Relaxed structures from a DFT study of these cases:
- an inhibitor layer of aniline (bound by aniline + OH* → C6H6N* + H2O) on amorphous WO3 with 4.1 OH per nm² (a model of tungsten's native oxide)
- a full inhibitor layer of aniline (bound by aniline + OH* → C6H6N* + H2O) on amorphous WO3 with 4.1 OH per nm² (a model of tungsten's native oxide)

They can include metastable forms and reference structures, such as a clean host or a free molecule. Learned potentials proposed many of the starting structures, and made any amorphous part.

A slab (C6H11NO74W24), relaxed in r2SCAN+rVV10 with the first 41 atoms held:
116
Lattice="13 0 0 -6.5 11.2583 0 0 0 30" pbc="T T F"
O 9.265 6.312 6
O 4.03 7.802 6.834
O 5.083 1.396 6.901
O 6.802 7.093 6.995
W 8.525 6.497 7.505
O 9.619 2.319 7.848
W 5.19 7.299 7.954
O -4.59 11.031 8.09
O 8.461 4.839 8.161
O -3.351 7.589 8.39
W 5.209 1.922 8.495
O -0.436 8.037 8.541
O 4.078 3.421 8.591
O 6.772 2.964 8.651
O 0 2.267 8.779
O 4.562 5.848 8.786
O 1.914 5.646 9.039
W 8.707 3.062 9.056
O 5.324 8.605 9.173
O 6.236 0.538 9.312
O -2.498 9.727 9.434
O 3.776 1.086 9.534
O 7.17 6.813 9.628
W -1.751 8.041 9.59
W 3.143 4.679 9.686
W -3.952 10.958 9.659
O -5.116 9.355 10.006
O -2.032 6.262 10.066
O 8.383 1.628 10.191
O 9.856 3.882 10.182
O 2.038 3.284 10.321
W 0.402 2.379 10.408
O 1.269 0.734 10.642
W 6.707 8.163 10.662
O -0.513 4.042 10.75
W 7.045 0.512 11.014
O 11.819 1.503 11.228
O 2.555 7.682 11.188
O 1.342 10.29 11.179
O 3.686 5.254 11.291
O -0.996 8.367 11.286
O 5.695 9.839 11.309
W -1.933 4.936 11.448
O 5.274 7.302 11.646
O 5.376 0.177 11.737
O -3.503 10.403 11.776
O 9.237 5.729 12.025
O 7.759 7.887 12.186
W 5.14 11.234 12.228
O -1.011 6.107 12.443
W 3.572 7.025 12.366
O 7.226 1.681 12.516
O 3.255 1.704 12.604
O 3.489 10.944 12.714
O 10.621 3.73 12.764
W 3.882 0.16 12.938
O 0.649 2.807 12.851
W -0.733 8.158 13.184
W 8.732 6.794 13.361
O -2.715 7.68 13.445
O 0.992 8.664 13.369
O 2.355 6.001 13.457
O 3.575 8.43 13.589
O -1.385 9.703 13.654
O 6.146 11.187 13.675
O 7.254 5.879 14.039
O 4.643 5.812 14.077
O 5.302 0.943 14.221
W 6.827 1.861 14.353
O 8.647 2.852 14.351
W 2.403 9.756 14.433
O 1.441 11.249 14.374
W 0.728 3.246 14.529
O 6.147 3.467 14.537
O -3.723 10.942 14.511
O 10.977 1.754 14.628
O 9.686 5.441 14.644
O 2.609 3.502 14.695
W 10.169 3.698 14.686
O -0.89 4.081 14.747
O -0.576 7.169 14.841
O 8.178 8.228 14.824
W 3.092 5.306 15.097
H -1.389 6.686 15.058
O 3.967 10.461 15.332
H 0.489 5.776 15.44
O 0.445 1.777 15.494
W 6.097 5.471 15.486
W 11.766 0.493 15.65
O 1.118 5.029 15.563
W -4.663 9.825 15.595
O 1.797 9.038 15.871
O 6.713 10.486 16.132
O 7.146 1.628 16.226
O 4.43 4.69 16.207
O 2.881 6.773 16.168
H 2.268 7.551 16.203
O 6.11 6.96 16.289
H 7.553 0.816 16.545
O 10.215 3.485 16.529
H 7.266 3.549 16.711
N 7.264 4.571 16.755
O -3.743 9.581 17.002
H 10.589 2.749 17.053
H 8.411 6.967 17.084
O 11.335 1.066 17.207
C 8.003 5.004 17.862
C 8.552 6.288 17.913
H 7.812 3.112 18.864
C 8.233 4.111 18.915
C -3.695 6.674 19.01
H -3.269 7.67 19.029
C 8.983 4.508 20.009
C 9.522 5.79 20.062
H 9.152 3.812 20.822
H -2.884 6.094 20.914

A slab (C12H16N2O73W24), relaxed in r2SCAN+rVV10 with the first 41 atoms held:
127
Lattice="13 0 0 -6.5 11.2583 0 0 0 30" pbc="T T F"
O 9.265 6.312 6
O 4.03 7.802 6.834
O 5.083 1.396 6.901
O 6.802 7.093 6.995
W 8.525 6.497 7.505
O 9.619 2.319 7.848
W 5.19 7.299 7.954
O -4.59 11.031 8.09
O 8.461 4.839 8.161
O -3.351 7.589 8.39
W 5.209 1.922 8.495
O -0.436 8.037 8.541
O 4.078 3.421 8.591
O 6.772 2.964 8.651
O 0 2.267 8.779
O 4.562 5.848 8.786
O 1.914 5.646 9.039
W 8.707 3.062 9.056
O 5.324 8.605 9.173
O 6.236 0.538 9.312
O -2.498 9.727 9.434
O 3.776 1.086 9.534
O 7.17 6.813 9.628
W -1.751 8.041 9.59
W 3.143 4.679 9.686
W -3.952 10.958 9.659
O -5.116 9.355 10.006
O -2.032 6.262 10.066
O 8.383 1.628 10.191
O 9.856 3.882 10.182
O 2.038 3.284 10.321
W 0.402 2.379 10.408
O 1.269 0.734 10.642
W 6.707 8.163 10.662
O -0.513 4.042 10.75
W 7.045 0.512 11.014
O 11.819 1.503 11.228
O 2.555 7.682 11.188
O 1.342 10.29 11.179
O 3.686 5.254 11.291
O -0.996 8.367 11.286
O 5.677 9.838 11.292
W -1.932 4.94 11.444
O 5.258 7.309 11.642
O 5.393 0.169 11.762
O -3.484 10.375 11.778
O 9.228 5.73 11.988
O 7.741 7.887 12.189
W 5.125 11.231 12.213
O -1.005 6.105 12.431
W 3.57 7.03 12.375
O 7.265 1.679 12.538
O 3.239 1.67 12.575
O 3.466 10.972 12.704
O 0.566 2.664 12.825
O 10.616 3.74 12.767
W 3.878 0.143 12.943
W -0.718 8.189 13.171
W 8.765 6.79 13.345
O -2.709 7.715 13.341
O 1.018 8.789 13.285
O 2.28 6.072 13.507
O 3.588 8.449 13.577
O -1.368 9.705 13.738
O 6.127 11.172 13.658
O 4.586 5.815 14.04
O 7.241 5.911 14.019
O 5.285 0.978 14.218
O 7.936 0.032 14.417
W 6.823 1.857 14.363
O 2.552 3.555 14.362
W 2.371 9.773 14.379
W 0.72 3.153 14.493
O 6.203 3.491 14.502
O -3.717 10.936 14.517
O 8.723 2.808 14.552
O 9.699 5.464 14.572
O 11.07 1.821 14.694
W 10.221 3.716 14.694
O -0.772 4.208 14.686
H -0.642 6.199 14.676
O -0.484 7.16 14.724
O 8.255 8.196 14.855
W 3.001 5.278 15.077
O 3.961 10.485 15.29
W 6.042 5.516 15.413
O 0.517 1.697 15.495
W -4.633 9.803 15.608
W 11.784 0.452 15.655
O 1.793 9.031 15.822
O 1.32 4.569 16.004
O 4.378 4.666 16.119
H 2.164 7.555 16.113
O 6.719 10.418 16.105
O 2.705 6.719 16.159
O 6.01 7.002 16.224
O 7.059 1.632 16.259
H -1.997 6.272 16.425
H 0.712 5.144 16.498
H 7.411 0.795 16.578
H 7.144 3.596 16.697
N 10.419 3.698 16.655
N 7.154 4.617 16.747
O -3.728 9.598 17.035
H 10.143 2.818 17.09
O 11.368 0.922 17.243
C -1.478 5.775 17.232
H 8.136 7.051 17.281
C -1.735 4.423 17.492
H -0.391 7.524 17.797
C 7.799 5.026 17.915
C -0.583 6.482 18.023
C 8.268 6.333 18.077
C -1.114 3.807 18.588
H -1.31 2.761 18.788
H 7.661 3.071 18.8
C 8.024 4.086 18.931
C 0.055 5.858 19.093
C 8.929 6.693 19.239
H -3.7 7.706 19.338
C -0.227 4.525 19.375
H 0.765 6.407 19.699
C 8.69 4.456 20.087
H 0.261 4.032 20.207
C 9.144 5.761 20.249
H 8.857 3.721 20.866
H -3.325 6.045 21.149

A slab (C30H31N5O70W24), relaxed in r2SCAN+rVV10 with the first 41 atoms held:
160
Lattice="13 0 0 -6.5 11.2583 0 0 0 30" pbc="T T F"
O 9.265 6.312 6
O 4.03 7.802 6.834
O 5.083 1.396 6.901
O 6.802 7.093 6.995
W 8.525 6.497 7.505
O 9.619 2.319 7.848
W 5.19 7.299 7.954
O -4.59 11.031 8.09
O 8.461 4.839 8.161
O -3.351 7.589 8.39
W 5.209 1.922 8.495
O -0.436 8.037 8.541
O 4.078 3.421 8.591
O 6.772 2.964 8.651
O 0 2.267 8.779
O 4.562 5.848 8.786
O 1.914 5.646 9.039
W 8.707 3.062 9.056
O 5.324 8.605 9.173
O 6.236 0.538 9.312
O -2.498 9.727 9.434
O 3.776 1.086 9.534
O 7.17 6.813 9.628
W -1.751 8.041 9.59
W 3.143 4.679 9.686
W -3.952 10.958 9.659
O -5.116 9.355 10.006
O -2.032 6.262 10.066
O 8.383 1.628 10.191
O 9.856 3.882 10.182
O 2.038 3.284 10.321
W 0.402 2.379 10.408
O 1.269 0.734 10.642
W 6.707 8.163 10.662
O -0.513 4.042 10.75
W 7.045 0.512 11.014
O 11.819 1.503 11.228
O 2.555 7.682 11.188
O 1.342 10.29 11.179
O 3.686 5.254 11.291
O -0.996 8.367 11.286
O 5.684 9.825 11.285
W -1.932 4.942 11.459
O 5.236 7.302 11.619
O 5.388 0.159 11.774
O -3.491 10.385 11.783
O 9.228 5.698 11.963
O 7.696 7.842 12.194
W 5.128 11.227 12.189
W 3.585 7.039 12.369
O 7.213 1.742 12.489
O -1.01 6.109 12.479
O 3.214 1.675 12.587
O 3.462 10.969 12.654
O 10.662 3.744 12.798
W 3.869 0.152 12.947
O 0.499 2.671 12.853
O -2.763 7.771 13.219
W -0.77 8.191 13.186
W 8.788 6.745 13.344
O 1.019 8.781 13.259
O 3.625 8.457 13.545
O 2.198 6.169 13.613
O 6.123 11.209 13.632
O -1.357 9.717 13.754
O 4.504 5.799 13.976
O 7.22 5.853 13.97
O 5.267 0.988 14.24
W 2.33 9.792 14.242
O 7.957 0.09 14.281
W 6.817 1.872 14.342
O 2.499 3.527 14.376
O 8.663 2.898 14.464
W 0.695 3.103 14.526
O 9.706 5.474 14.534
O -3.714 10.898 14.523
O 6.138 3.477 14.573
W 10.222 3.676 14.734
O 11.048 1.842 14.755
O -0.813 4.142 14.849
H -0.748 6.227 14.803
N -0.7 7.242 14.9
O -4.69 8.122 14.885
W 2.897 5.299 15.092
O 3.96 10.491 15.202
W 5.955 5.567 15.297
O 0.529 1.635 15.518
W -4.647 9.754 15.597
W 11.764 0.39 15.656
O 1.841 9.13 15.745
O 4.318 4.65 16.045
O 5.892 7.095 16.03
H -0.685 9.765 15.961
O 6.679 10.329 16.024
O 1.312 4.493 16.083
H 2.282 7.569 16.1
C -0.875 7.628 16.231
N 7.185 1.481 16.282
H 4.55 1.988 16.365
N 2.683 6.679 16.432
H 8.079 1.04 16.47
H 0.727 5.063 16.605
N 10.029 3.655 16.707
C -0.837 8.959 16.665
N 6.891 4.764 16.845
H -1.202 5.598 16.83
H 9.02 3.746 16.864
H 6.648 3.787 16.993
O -3.819 9.629 17.076
H -0.356 3.24 17.164
C -1.088 6.615 17.178
H 8.472 6.856 17.172
O 11.355 0.738 17.27
C 5.007 1.797 17.328
C 6.383 1.524 17.411
C 2.702 6.645 17.829
C 10.674 3.598 17.939
C -0.944 3.41 18.049
H 3.234 4.56 18.026
H 2.163 8.721 17.992
C -0.985 9.244 18.011
C 7.161 5.409 18.064
C 8.009 6.518 18.091
H -0.972 10.278 18.332
H 3.164 1.981 18.39
C 4.229 1.798 18.478
C 3.006 5.478 18.547
C -1.215 6.909 18.525
C 2.409 7.821 18.54
H 8.014 1.073 18.746
C 6.951 1.28 18.676
C -1.156 8.231 18.949
C 9.923 3.714 19.118
H 8.851 3.849 19.061
H 5.93 4.079 19.221
H -1.375 6.105 19.233
H 0.743 3.242 19.342
C -0.331 3.38 19.288
C 6.595 4.935 19.252
C 8.276 7.155 19.293
H -4.065 8.014 19.295
C 4.793 1.546 19.724
C 6.161 1.293 19.813
C 3.024 5.501 19.933
C 2.439 7.826 19.923
H -1.254 8.472 20
C 10.542 3.674 20.357
C 6.873 5.576 20.45
C -1.079 3.519 20.453
H 3.266 4.589 20.469
C 7.712 6.686 20.476
H 2.216 8.746 20.451
H 4.176 1.538 20.613
C 2.743 6.668 20.631
H 6.617 1.097 20.777
H 9.937 3.775 21.25
H -0.594 3.498 21.421
H 6.42 5.213 21.365
H 7.924 7.185 21.414
H 2.761 6.677 21.714
